Relaxed structures from a DFT study of B on Si's site next to Ga on Si's site in Si (Fd-3m)

They can include metastable forms and reference structures, such as a clean host or a free molecule. Learned potentials proposed many of the starting structures, and made any amorphous part.

A periodic cell (BGaSi254), relaxed in DD-r2SCAN (8.5% exact exchange):
256
Lattice="-10.8755 10.8755 10.8755 10.8755 -10.8755 10.8755 10.8755 10.8755 -10.8755" pbc="T T T"
Si 9.514 9.516 -9.515
Si 8.155 10.876 -8.156
Si 12.231 9.513 -6.796
Si 6.796 14.953 -6.791
Si 8.146 8.155 -5.444
Si 13.592 8.156 -5.436
Si 5.441 10.877 -5.431
Si 10.874 10.875 -5.436
Si 5.435 16.299 -5.418
Si 14.952 4.079 -4.077
Si 6.792 6.794 -4.081
Si 12.228 6.797 -4.079
Si 4.077 9.517 -4.077
Si 9.503 9.515 -4.088
Si 6.805 12.233 -4.065
Si 4.078 14.944 -4.066
Si 16.313 2.723 -2.716
Si 8.151 5.435 -2.721
Si 13.588 5.439 -2.717
Si 5.436 8.156 -2.72
Si 10.855 8.158 -2.733
Si 2.717 10.876 -2.718
Si 8.171 10.875 -2.702
Si 5.438 13.588 -2.709
Si 4.075 1.359 -1.36
Si 14.953 1.36 -1.36
Si 6.792 4.075 -1.362
Si 12.228 4.077 -1.359
Si 4.078 6.789 -1.367
Si 9.51 6.794 -1.362
Si 6.796 9.515 -1.358
Si 12.206 9.515 -1.376
Si 4.076 12.232 -1.354
Si 14.936 6.808 -1.348
Si -0.001 0 0.001
Si 5.434 -0.002 0
Si 2.717 2.719 0.001
Si 8.146 2.712 -0.001
Si 13.592 2.72 0
Si 5.436 5.436 -0.001
Si 10.855 5.423 0.002
Si 13.51 8.149 -0.007
Si 2.716 8.151 -0.005
Si 8.154 8.155 -0.002
Si 5.436 10.873 0.003
Si 2.716 13.6 -0.005
Si 0.005 16.322 -0.001
Si 5.437 16.311 0.001
Si 4.08 -1.363 1.361
Si 9.514 -1.359 1.36
Si 14.956 -1.359 1.357
Si 1.359 1.359 1.361
Si 6.791 1.356 1.361
Si 12.231 1.36 1.357
Si 17.672 1.36 1.36
Si -1.361 4.079 1.361
Si 4.077 4.079 1.36
Si 9.503 4.068 1.359
Si 14.949 4.08 1.363
Si 1.357 6.796 1.359
Si 6.796 6.798 1.359
Si 12.206 6.78 1.359
Si -1.362 9.519 1.363
Si 4.076 9.513 1.357
Si 9.516 9.513 1.357
Si 1.357 12.238 1.357
Si 6.797 12.234 1.362
Si -1.351 14.966 1.359
Si 4.076 14.954 1.36
Si 1.361 17.678 1.361
Si 10.874 -2.718 2.719
Si 16.31 -2.719 2.717
Si 2.719 -0.002 2.721
Si 8.155 0 2.72
Si 13.595 0.002 2.717
Si -0.001 2.719 2.721
Si 5.441 2.725 2.721
Si 10.874 2.72 2.719
Si 16.313 2.72 2.72
Si -2.722 5.439 2.725
Si 2.717 5.438 2.72
Si 13.593 5.445 2.72
Si 8.171 5.454 2.719
Si -0.003 8.156 2.72
Si 5.436 8.159 2.717
Si 10.91 8.203 2.72
Si 2.715 10.874 2.717
Si 8.157 10.873 2.717
Si -0.003 13.595 2.719
Si 5.435 13.594 2.719
Si 2.717 16.314 2.72
Si -0.007 19.027 2.721
Si 4.077 -4.079 4.08
Si 9.516 -4.08 4.079
Si 14.951 -4.079 4.078
Si 6.796 -1.36 4.08
Si 12.234 -1.359 4.078
Si 17.667 -1.359 4.076
Si -1.361 1.359 4.08
Si 4.08 1.362 4.079
Si 9.515 1.361 4.078
Si 14.955 1.36 4.082
Si 1.358 4.078 4.08
Si 6.805 4.091 4.077
Si 12.235 4.082 4.077
Si -1.36 6.797 4.084
Si 4.076 6.802 4.076
Si 9.542 6.826 4.073
Si 14.953 6.78 4.107
Si -4.063 9.515 4.107
Si 1.357 9.513 4.082
Si 6.797 9.518 4.078
Si -1.364 12.233 4.077
Si 4.076 12.234 4.078
Si 1.357 14.954 4.079
Si -1.373 17.663 4.077
Si 5.437 -5.436 5.442
Si 8.153 -2.72 5.442
Si 13.593 -2.718 5.438
Si 5.437 0.001 5.44
Si 10.874 0.002 5.438
Si -2.718 2.718 5.443
Si 2.718 2.719 5.44
Si 8.158 2.724 5.437
Si 13.593 2.72 5.439
Si 0 5.435 5.443
Si 5.438 5.447 5.432
Si 10.878 5.447 5.434
Si 2.716 8.152 5.444
Si 8.159 8.158 5.434
Si -0.003 10.875 5.439
Si 5.435 10.876 5.438
Si -2.73 13.59 5.434
Si 2.716 13.594 5.438
Si -0.007 16.311 5.437
Si -2.706 8.158 5.457
Si 9.515 -6.798 6.797
Si 6.79 -4.073 6.806
Si 12.233 -4.08 6.797
Si 4.074 -1.356 6.799
Si 9.514 -1.359 6.798
Si 1.36 1.358 6.801
Si 6.796 1.365 6.797
Si 12.234 1.361 6.797
Si -1.357 4.075 6.804
Si 4.078 4.09 6.788
Si 9.518 4.085 6.794
Si -4.077 6.794 6.802
Si 1.36 6.788 6.81
Si 6.799 6.801 6.795
Si 12.239 6.826 6.77
Si -6.795 9.513 6.796
Si -1.351 9.515 6.81
Si 4.076 9.516 6.798
Si 9.534 9.512 6.778
Si -4.109 12.23 6.77
Si 1.357 12.235 6.797
Si 6.798 12.235 6.797
Si -1.368 14.95 6.794
Si 13.592 -5.451 8.144
Si 5.435 2.738 8.143
Si 13.593 5.454 8.141
Si -2.737 10.875 8.141
Si 8.168 10.877 8.144
Si 8.152 -5.435 8.16
Si 5.426 -2.709 8.172
Si 10.87 -2.72 8.159
Si 2.717 0 8.164
Si 8.154 0.005 8.159
Si 0.003 2.715 8.166
Si 10.875 2.724 8.155
Si -2.718 5.435 8.161
Si 2.718 5.422 8.174
Si 8.158 5.442 8.155
Si -5.437 8.155 8.159
Si 0.005 8.155 8.166
Si 5.437 8.157 8.155
Si 10.878 8.158 8.153
Si -8.156 10.873 8.156
Si 2.717 10.876 8.158
Si -5.441 13.59 8.153
Si -0.006 13.593 8.155
Si 9.516 -9.516 9.515
Si 6.79 -6.789 9.522
Si 12.233 -6.798 9.515
Si 9.506 -4.073 9.522
Si 12.233 -1.36 9.516
Si 6.785 -1.343 9.527
Si -1.333 1.354 9.545
Si 4.078 1.387 9.5
Si 9.516 1.365 9.517
Si -4.077 4.075 9.52
Si 1.363 4.051 9.545
Si 6.799 4.083 9.514
Si 12.236 4.091 9.507
Si -6.798 6.798 9.516
Si -1.358 6.794 9.52
Si 4.078 6.797 9.517
Si 9.518 6.801 9.514
Si -9.517 9.518 9.516
Si -4.08 9.515 9.516
Si 1.361 9.517 9.521
Si 6.804 9.515 9.508
Si -1.373 12.233 9.507
Si 8.153 -8.153 10.875
Si 5.426 -5.423 10.886
Si 10.87 -5.436 10.875
Si 8.141 -2.709 10.886
Si 0.034 0.001 10.922
Si 10.873 0.001 10.875
Si 5.444 0.083 10.869
Si -2.716 2.715 10.877
Si 2.717 2.683 10.922
Si 8.17 2.738 10.878
Si 0.003 5.434 10.877
Si 5.438 5.439 10.874
Si -8.156 8.159 10.876
Si -2.719 8.156 10.876
Si 2.72 8.157 10.878
Si 8.157 8.157 10.875
Si -0.007 10.877 10.871
Si 5.442 10.877 10.87
Ga 4.164 -1.447 12.148
Si 6.813 1.387 12.235
Si -1.341 4.059 12.232
Si 4.08 4.077 12.232
Si -4.071 6.789 12.235
Si 1.359 6.796 12.237
Si 6.795 6.797 12.235
Si 6.785 -4.068 12.252
Si 1.488 1.23 12.356
Si 8.148 0 13.595
Si 0.026 2.692 13.594
Si 5.39 2.683 13.595
Si -2.707 5.425 13.596
Si 2.72 5.436 13.592
Si 8.139 5.422 13.595
Si -5.434 8.151 13.596
Si 5.443 -2.726 13.678
B 2.465 0.252 13.847
Si 1.488 -1.239 14.825
Si 3.957 1.23 14.825
Si -1.351 1.354 14.949
Si 1.364 4.069 14.949
Si 6.767 4.051 14.949
Si -4.078 4.077 14.955
Si 2.717 -2.673 16.278
Si 0.025 -0.001 16.287
Si 5.39 0.001 16.278
Si -2.717 2.718 16.312
Si 2.718 2.692 16.287
Si 0 5.435 16.312
Si 5.435 5.434 16.31
Si 1.364 1.354 17.664
Si 4.081 4.059 17.654
Si 0 2.718 19.03

A periodic cell (BGaSi254, charge -1, net moment 1 μB), relaxed in DD-r2SCAN (8.5% exact exchange):
256
Lattice="-10.8755 10.8755 10.8755 10.8755 -10.8755 10.8755 10.8755 10.8755 -10.8755" pbc="T T T"
Si 9.515 9.516 -9.516
Si 8.156 10.876 -8.157
Si 12.232 9.513 -6.795
Si 10.871 5.436 -5.437
Si 8.148 8.155 -5.442
Si 5.442 10.877 -5.432
Si 5.433 16.304 -5.425
Si 14.95 4.086 -4.071
Si 6.792 6.792 -4.082
Si 12.23 6.797 -4.076
Si 4.078 9.515 -4.078
Si 9.506 9.514 -4.085
Si 6.807 12.233 -4.066
Si 4.08 14.947 -4.069
Si 10.871 2.719 -2.72
Si 16.314 2.725 -2.716
Si 8.153 5.436 -2.72
Si 13.594 5.452 -2.705
Si 5.438 8.155 -2.72
Si 10.863 8.161 -2.728
Si 2.717 10.875 -2.718
Si 8.174 10.877 -2.701
Si 5.438 13.589 -2.711
Si 14.954 1.362 -1.359
Si 6.792 4.074 -1.364
Si 12.23 4.08 -1.359
Si 4.077 6.789 -1.367
Si 9.513 6.794 -1.362
Si 6.8 9.514 -1.358
Si 12.219 9.503 -1.361
Si 4.078 12.232 -1.355
Si 0 0 -0.001
Si 2.718 2.718 -0.001
Si 8.148 2.714 -0.001
Si 13.594 2.724 0.001
Si 5.438 5.437 -0.001
Si 10.862 5.429 0.004
Si 2.717 8.152 -0.004
Si 8.161 8.158 0.001
Si 5.439 10.874 0.003
Si 2.717 13.6 -0.005
Si 0.004 16.321 -0.001
Si 12.218 6.795 1.346
Si 4.08 -1.362 1.36
Si 9.515 -1.36 1.36
Si 14.955 -1.359 1.358
Si 1.358 1.361 1.36
Si 6.792 1.356 1.359
Si 12.232 1.361 1.357
Si 17.672 1.362 1.359
Si 4.078 4.079 1.359
Si 9.506 4.072 1.358
Si 14.949 4.086 1.364
Si 1.356 6.797 1.359
Si 6.8 6.799 1.358
Si 4.078 9.514 1.358
Si 9.53 9.513 1.357
Si 1.357 12.237 1.357
Si 6.802 12.233 1.363
Si -1.354 14.963 1.358
Si 4.078 14.954 1.36
Si 1.362 17.677 1.359
Si 10.875 -2.721 2.719
Si 2.719 -0.001 2.721
Si 8.156 0 2.72
Si 13.594 0.002 2.719
Si -0.004 2.722 2.719
Si 5.442 2.724 2.721
Si 10.876 2.722 2.719
Si 16.312 2.724 2.719
Si 2.717 5.438 2.719
Si 8.174 5.456 2.721
Si 13.594 5.456 2.719
Si -0.005 8.157 2.719
Si 5.439 8.159 2.718
Si 10.926 8.204 2.725
Si 2.717 10.875 2.719
Si 8.167 10.873 2.717
Si -0.004 13.594 2.719
Si 5.439 13.594 2.719
Si 2.718 16.314 2.72
Si -0.006 19.027 2.721
Si 4.078 -4.078 4.081
Si 9.516 -4.082 4.081
Si 6.797 -1.36 4.081
Si 12.233 -1.359 4.08
Si 17.668 -1.36 4.075
Si -1.359 1.359 4.081
Si 4.081 1.362 4.081
Si 9.516 1.362 4.078
Si 14.956 1.361 4.081
Si -4.079 4.08 4.083
Si 1.359 4.077 4.081
Si 6.807 4.091 4.077
Si 12.239 4.087 4.074
Si -1.362 6.797 4.083
Si 4.078 6.802 4.075
Si 9.548 6.83 4.07
Si -4.077 9.503 4.095
Si 1.357 9.513 4.081
Si 6.802 9.519 4.076
Si -1.369 12.23 4.074
Si 4.078 12.236 4.08
Si 1.357 14.953 4.078
Si -1.372 17.662 4.077
Si 5.439 -5.435 5.444
Si 2.718 -2.718 5.443
Si 8.154 -2.72 5.444
Si 13.594 -2.721 5.438
Si 0 0 5.442
Si 5.437 0 5.443
Si 10.872 0 5.441
Si -2.718 2.719 5.442
Si 2.718 2.718 5.442
Si 8.158 2.722 5.438
Si 13.594 2.722 5.437
Si -0.001 5.436 5.442
Si 5.438 5.446 5.433
Si 10.88 5.448 5.433
Si 2.717 8.152 5.444
Si 8.164 8.159 5.434
Si -0.004 10.876 5.437
Si 5.439 10.876 5.438
Si -2.73 13.59 5.433
Si 2.718 13.598 5.442
Si -2.711 8.161 5.45
Si 9.516 -6.798 6.797
Si 6.789 -4.07 6.81
Si 12.232 -4.082 6.797
Si 4.074 -1.356 6.806
Si 9.508 -1.356 6.805
Si 1.364 1.355 6.806
Si 6.796 1.364 6.8
Si 12.235 1.362 6.797
Si -1.356 4.074 6.805
Si 4.08 4.088 6.791
Si 9.52 4.086 6.793
Si -4.076 6.794 6.8
Si 1.361 6.787 6.81
Si 6.802 6.802 6.793
Si 12.243 6.83 6.765
Si -1.354 9.514 6.807
Si 4.078 9.516 6.798
Si 9.54 9.52 6.773
Si -4.112 12.226 6.765
Si 1.357 12.235 6.797
Si 6.8 12.237 6.797
Si -1.367 14.949 6.793
Si 13.594 -5.452 8.143
Si 5.433 2.731 8.148
Si 13.592 5.456 8.139
Si 10.879 8.159 8.149
Si -2.737 10.877 8.139
Si 8.17 10.875 8.143
Si -5.441 13.59 8.149
Si 8.153 -5.435 8.16
Si 5.427 -2.709 8.179
Si 10.869 -2.72 8.159
Si 2.719 0 8.175
Si 8.142 0 8.171
Si 0.004 2.714 8.167
Si 10.875 2.722 8.155
Si -2.718 5.436 8.16
Si 2.717 5.42 8.175
Si 8.158 5.441 8.155
Si -5.439 8.158 8.152
Si 0.004 8.155 8.165
Si 5.439 8.155 8.156
Si 2.718 10.876 8.157
Si 9.516 -9.514 9.513
Si 6.789 -6.785 9.524
Si 12.232 -6.798 9.513
Si 9.503 -4.07 9.524
Si 4.054 -4.047 9.548
Si 12.232 -1.36 9.516
Si 6.765 -1.335 9.548
Si -1.327 1.35 9.549
Si 4.091 1.375 9.515
Si 9.513 1.364 9.516
Si 1.368 4.046 9.549
Si -4.074 4.074 9.521
Si 6.8 4.08 9.513
Si 12.236 4.091 9.506
Si -6.796 6.799 9.513
Si -1.356 6.792 9.521
Si 4.08 6.794 9.518
Si 9.52 6.802 9.511
Si -4.08 9.514 9.513
Si 1.362 9.516 9.521
Si 6.805 9.517 9.508
Si -6.801 12.233 9.511
Si -1.372 12.233 9.506
Si 8.154 -8.151 10.874
Si 5.427 -5.416 10.886
Si 10.869 -5.435 10.874
Si 2.682 -2.682 10.913
Si 8.134 -2.709 10.886
Si 0.051 0.006 10.924
Si 5.4 0.036 10.913
Si 10.87 0 10.876
Si -2.711 2.715 10.878
Si 2.713 2.667 10.924
Si 8.165 2.731 10.88
Si -5.437 5.437 10.875
Si 0.004 5.43 10.878
Si 5.436 5.433 10.877
Si -8.156 8.159 10.874
Si -2.718 8.155 10.875
Si 2.72 8.154 10.878
Si 8.157 8.155 10.874
Si -5.441 10.874 10.874
Si -0.006 10.877 10.871
Si 5.442 10.877 10.871
Si 9.508 -6.79 12.238
Si 9.507 -1.356 12.239
Si 6.798 1.375 12.222
Si -1.336 4.054 12.239
Si 4.081 4.064 12.232
Si -4.071 6.789 12.236
Si 1.361 6.792 12.238
Si 6.795 6.794 12.233
Si 6.765 -4.047 12.259
Ga 3.949 -1.231 12.364
Si 1.508 1.211 12.375
Si 8.142 -5.424 13.594
Si 5.4 -2.682 13.631
Si 8.138 0 13.594
Si 0.042 2.677 13.578
Si 5.389 2.667 13.6
Si -2.705 5.424 13.594
Si 2.721 5.427 13.592
Si 8.138 5.42 13.596
Si -5.434 8.152 13.596
Si 5.435 8.154 13.593
B 2.606 0.113 13.708
Si 1.507 -1.22 14.806
Si 3.938 1.211 14.805
Si -1.34 1.355 14.949
Si 6.764 4.046 14.945
Si 1.364 4.059 14.949
Si 4.091 -4.08 14.97
Si -4.076 4.077 14.957
Si 4.075 6.792 14.952
Si 2.713 -2.671 16.262
Si 0.042 -0.016 16.271
Si 5.389 0.005 16.262
Si -2.712 2.715 16.309
Si 2.735 2.677 16.271
Si 0.004 5.43 16.309
Si 5.435 5.43 16.309
Si 4.074 4.054 17.649
Si 4.081 -1.362 17.659
Si 1.364 1.355 17.653
Si 2.721 -0.002 19.022
Si 0.004 2.715 19.025
Si 1.361 -1.356 20.387

A periodic cell (BGaSi254, charge -2), relaxed in DD-r2SCAN (8.5% exact exchange):
256
Lattice="-10.8755 10.8755 10.8755 10.8755 -10.8755 10.8755 10.8755 10.8755 -10.8755" pbc="T T T"
Si 9.516 9.516 -9.517
Si 10.879 8.159 -8.155
Si 8.156 10.877 -8.156
Si 9.522 6.8 -6.796
Si 6.803 9.514 -6.792
Si 10.88 5.443 -5.43
Si 8.17 8.159 -5.425
Si 9.517 4.079 -4.078
Si 14.952 4.089 -4.067
Si 6.8 6.796 -4.077
Si 12.238 6.801 -4.066
Si 4.078 9.515 -4.079
Si 9.537 9.513 -4.057
Si 6.794 12.236 -4.085
Si 10.88 2.726 -2.713
Si 16.316 2.721 -2.719
Si 2.723 5.433 -2.723
Si 8.165 5.443 -2.713
Si 13.606 5.46 -2.697
Si 5.441 8.157 -2.717
Si 10.915 8.171 -2.679
Si 2.717 10.876 -2.719
Si 8.154 10.879 -2.725
Si 5.435 13.607 -2.732
Si 2.714 16.307 -2.716
Si 9.522 1.361 -1.357
Si 14.953 1.363 -1.358
Si 6.8 4.079 -1.361
Si 12.238 4.091 -1.355
Si 4.077 6.796 -1.36
Si 9.529 6.803 -1.354
Si 6.803 9.515 -1.358
Si 4.08 12.24 -1.365
Si 9.515 12.226 -1.364
Si 1.358 14.947 -1.357
Si 5.44 0.003 -0.003
Si 10.879 0.001 0.003
Si 16.312 0 0.001
Si 2.719 2.718 -0.004
Si 8.17 2.731 0.002
Si 13.598 2.728 0.003
Si 5.441 5.439 0.001
Si 10.915 5.478 0.014
Si 2.718 8.157 0.001
Si 8.17 8.164 0.008
Si 5.441 10.878 -0.002
Si 2.717 13.59 0.003
Si 2.715 19.03 -0.003
Si 12.293 6.865 1.349
Si 4.077 -1.359 1.358
Si 9.516 -1.361 1.359
Si 14.953 -1.361 1.36
Si 1.356 1.362 1.359
Si 6.803 1.365 1.357
Si 12.237 1.364 1.36
Si 17.671 1.363 1.36
Si 4.078 4.078 1.359
Si 9.537 4.1 1.357
Si 14.954 4.097 1.359
Si 1.355 6.798 1.36
Si 6.803 6.799 1.359
Si 4.08 9.517 1.36
Si 9.542 9.518 1.362
Si 1.355 12.232 1.36
Si 6.804 12.233 1.36
Si 4.079 14.953 1.359
Si 1.353 17.667 1.357
Si 5.437 -2.719 2.72
Si 16.315 -2.722 2.722
Si 2.717 0.001 2.72
Si 8.156 0 2.72
Si 13.593 0.001 2.72
Si -0.006 2.725 2.718
Si 5.435 2.715 2.72
Si 10.877 2.725 2.722
Si 16.31 2.728 2.715
Si 2.717 5.438 2.719
Si 8.154 5.432 2.723
Si 13.593 5.46 2.72
Si -0.01 8.16 2.715
Si 5.441 8.154 2.722
Si 10.89 8.154 2.74
Si 2.718 10.877 2.72
Si 8.17 10.872 2.716
Si -0.006 13.592 2.722
Si 5.441 13.593 2.718
Si -2.714 16.316 2.723
Si 2.718 16.313 2.72
Si 4.077 -4.078 4.082
Si 1.362 -1.359 4.083
Si 6.796 -1.359 4.082
Si 12.232 -1.36 4.081
Si -1.36 1.361 4.081
Si 4.077 1.356 4.083
Si 9.515 1.362 4.08
Si 14.953 1.364 4.076
Si 1.357 4.079 4.081
Si 6.794 4.072 4.08
Si 12.239 4.088 4.074
Si -1.372 6.801 4.075
Si 4.08 6.791 4.084
Si 9.515 6.793 4.07
Si 1.355 9.517 4.076
Si 6.804 9.516 4.077
Si -1.37 12.231 4.074
Si 4.079 12.238 4.081
Si 1.356 14.954 4.08
Si 5.441 -5.439 5.44
Si 2.723 -2.716 5.447
Si 8.157 -2.722 5.44
Si 13.595 -2.723 5.437
Si 0.002 0.002 5.444
Si 5.434 -0.004 5.447
Si 10.869 -0.002 5.444
Si 16.31 0.001 5.434
Si -2.725 2.726 5.433
Si 2.716 2.717 5.444
Si 8.151 2.714 5.445
Si 13.591 2.725 5.436
Si -0.008 5.443 5.433
Si 10.873 5.438 5.44
Si -2.76 8.171 5.398
Si 2.717 8.159 5.434
Si 8.161 8.152 5.438
Si 13.573 8.154 5.423
Si -0.006 10.878 5.436
Si 5.441 10.874 5.437
Si -2.72 13.596 5.44
Si 2.72 13.6 5.444
Si -5.434 16.308 5.438
Si 5.435 5.424 5.45
Si 6.794 -4.075 6.803
Si 12.233 -4.083 6.796
Si 4.078 -1.36 6.816
Si 9.505 -1.358 6.808
Si 1.363 1.355 6.808
Si 6.793 1.355 6.81
Si 12.233 1.362 6.798
Si -1.36 4.079 6.796
Si 4.081 4.057 6.819
Si 9.515 4.077 6.798
Si 14.956 4.1 6.776
Si -4.085 6.803 6.784
Si 1.358 6.8 6.791
Si 6.798 6.794 6.799
Si 12.243 6.793 6.799
Si -1.382 9.513 6.776
Si 4.079 9.516 6.797
Si 9.527 9.522 6.786
Si -4.074 12.226 6.798
Si 1.356 12.236 6.798
Si 6.801 12.236 6.796
Si -2.725 5.443 8.148
Si -5.446 8.164 8.143
Si -0.013 8.159 8.143
Si 8.158 -5.44 8.155
Si 5.441 -2.723 8.175
Si 10.873 -2.722 8.156
Si 2.718 0.001 8.18
Si 8.134 -0.012 8.179
Si -0.002 2.721 8.158
Si 5.423 2.679 8.197
Si 10.868 2.714 8.162
Si 2.714 5.44 8.151
Si 8.151 5.428 8.162
Si 5.437 8.153 8.159
Si 10.875 8.152 8.152
Si -2.714 10.879 8.159
Si 2.718 10.877 8.157
Si 8.161 10.871 8.152
Si -5.434 13.594 8.152
Si 6.794 -6.792 9.519
Si 12.233 -6.799 9.512
Si 9.51 -4.075 9.519
Si 12.231 -1.359 9.517
Si 9.503 1.355 9.52
Si -4.077 4.079 9.513
Si 1.367 4.079 9.512
Si 6.791 4.065 9.522
Si -6.797 6.798 9.51
Si -1.361 6.796 9.513
Si 4.078 6.791 9.518
Si 9.514 6.794 9.515
Si -4.08 9.515 9.51
Si 1.353 9.514 9.51
Si 6.798 9.517 9.515
Si -6.798 12.233 9.509
Si 4.058 -4.037 9.558
Si 1.418 -1.37 9.585
Si 6.755 -1.34 9.558
Si 4.088 1.301 9.585
Si 8.157 -8.155 10.872
Si 5.441 -5.42 10.872
Si 10.873 -5.439 10.872
Si 8.138 -2.723 10.872
Si 0.014 0.02 10.873
Si 10.866 -0.004 10.879
Si -2.714 2.719 10.871
Si 2.698 2.704 10.873
Si 8.116 2.679 10.89
Si -5.439 5.439 10.872
Si -0.001 5.433 10.871
Si 5.43 5.424 10.883
Si 10.863 5.424 10.878
Si -2.721 8.157 10.872
Si 2.715 8.153 10.873
Si 8.154 8.153 10.876
Si 2.897 -2.571 11.023
Si 5.29 -0.178 11.023
Si 9.505 -6.786 12.237
B 4.141 -1.422 12.172
Si 9.497 -1.36 12.235
Si 1.403 1.316 12.245
Si 6.728 1.301 12.225
Si -1.349 4.067 12.241
Si 4.076 4.052 12.237
Si 9.494 4.057 12.232
Si -4.078 6.796 12.236
Si 1.36 6.79 12.235
Si 6.795 6.791 12.235
Si 6.755 -4.037 12.255
Si 5.29 -2.571 13.416
Ga 2.905 -0.187 13.408
Si 8.134 -5.416 13.582
Si 8.133 0.001 13.595
Si 0.028 2.691 13.57
Si 5.44 2.704 13.615
Si -2.715 5.433 13.59
Si 2.721 5.424 13.592
Si 0.001 8.153 13.593
Si 4.088 -4.01 14.895
Si 6.728 -1.37 14.895
Si 1.403 -1.35 14.91
Si 4.068 1.316 14.91
Si -1.34 1.355 14.949
Si 1.364 4.058 14.949
Si 6.801 4.079 14.946
Si 6.793 -6.785 14.95
Si -4.075 4.076 14.955
Si -1.358 6.793 14.955
Si 4.078 6.79 14.953
Si 5.423 -5.398 16.274
Si 0.028 -0.025 16.285
Si 5.44 0.02 16.299
Si -2.709 2.711 16.306
Si 2.743 2.691 16.285
Si 0.007 5.427 16.306
Si 4.076 -1.357 17.647
Si 1.364 1.355 17.653
Si -1.358 4.076 17.671
Si 4.072 4.067 17.662
Si 2.721 -0.003 19.019
Si 0.007 2.711 19.022
Si 1.36 -1.359 20.385
Si -1.358 1.36 20.388
Si 0.001 -0.001 21.747
